Relaxed structures from a DFT study of gaseous TaF3(NH2); name: amidotrifluorotantalum

They can include metastable forms and fragments. An ion may have rearranged or come apart. Learned potentials proposed many of the starting structures.

The neutral form of TaF3(NH2) (3 F, 2 H, 1 N and 1 Ta atoms, doublet), relaxed in ωB97X-D3(BJ):
7
pbc="F F F"
Ta -0.641 0.306 -0.209
F -1.129 -0.819 -1.646
F -0.885 1.975 -1.046
F -1.412 0.702 1.469
N 1.037 -0.536 0.356
H 1.978 -0.186 0.262
H 1.052 -1.443 0.813

The cation of TaF3(NH2) (3 F, 2 H, 1 N and 1 Ta atoms, charge +1, singlet), relaxed in ωB97X-D3(BJ):
7
pbc="F F F"
Ta -0.668 0.249 -0.214
F -1.47 -1.047 -1.202
F -0.43 1.855 -1.031
F -1.629 0.522 1.312
N 1.05 -0.395 0.273
H 1.84 0.195 0.529
H 1.308 -1.378 0.334

The anion of TaF3(NH2) (3 F, 2 H, 1 N and 1 Ta atoms, charge -1, singlet), relaxed in ωB97X-D3(BJ):
7
pbc="F F F"
Ta -0.652 0.337 -0.264
F -0.105 -0.194 -2.027
F -2.273 1.172 -0.93
F -1.063 0.792 1.557
N 1.044 -0.536 0.425
H 1.732 -0.99 -0.157
H 1.318 -0.581 1.395
